Relaxed surfaces of Ti10Si3B17 (P-3m1)

Miller indices refer to the conventional cell with roughly a = 3.0 Å, c = 73.3 Å. A slab's termination, or an adsorbate's site, needn't be the most stable one. Unless it was free, the lattice is the bulk crystal's, which may come from another functional.

A (0001) slab (34 B, 6 Si and 20 Ti atoms), relaxed in r2SCAN:
60
Lattice="3.0129 0 0 -1.5064 2.6092 0 0 0 86.3097" pbc="T T F"
Si 1.506 0.87 7.37
Si 1.506 0.87 9.742
Ti 0 0 11.75
B 1.506 0.87 13.33
B 0 1.739 13.309
Ti 0 0 14.943
B 1.506 0.87 16.563
B 0 1.739 16.56
Ti 0 0 18.181
B 1.506 0.87 19.793
B 0 1.739 19.792
Ti 0 0 21.406
B 1.506 0.87 23.021
B 0 1.739 23.021
Ti 0 0 24.633
B 1.506 0.87 26.25
B 0 1.739 26.252
Ti 0 0 27.867
B 1.506 0.87 29.486
B 0 1.739 29.502
Ti 0 0 31.059
Si 1.506 0.87 33.087
Ti 0 0 35.116
B 1.506 0.87 36.688
B 0 1.739 36.673
Ti 0 0 38.307
B 1.506 0.87 39.924
B 0 1.739 39.923
Ti 0 0 41.544
B 1.506 0.87 43.155
B 0 1.739 43.155
Ti 0 0 44.766
B 1.506 0.87 46.386
B 0 1.739 46.386
Ti 0 0 48.003
B 1.506 0.87 49.637
B 0 1.739 49.622
Ti 0 0 51.194
Si 0 1.739 53.222
Ti 0 0 55.251
B 1.506 0.87 56.808
B 0 1.739 56.823
Ti 0 0 58.443
B 1.506 0.87 60.057
B 0 1.739 60.059
Ti 0 0 61.677
B 1.506 0.87 63.289
B 0 1.739 63.289
Ti 0 0 64.904
B 1.506 0.87 66.517
B 0 1.739 66.517
Ti 0 0 68.129
B 1.506 0.87 69.75
B 0 1.739 69.747
Ti 0 0 71.367
B 1.506 0.87 73.001
B 0 1.739 72.979
Ti 0 0 74.56
Si 0 1.739 76.568
Si 0 1.739 78.94
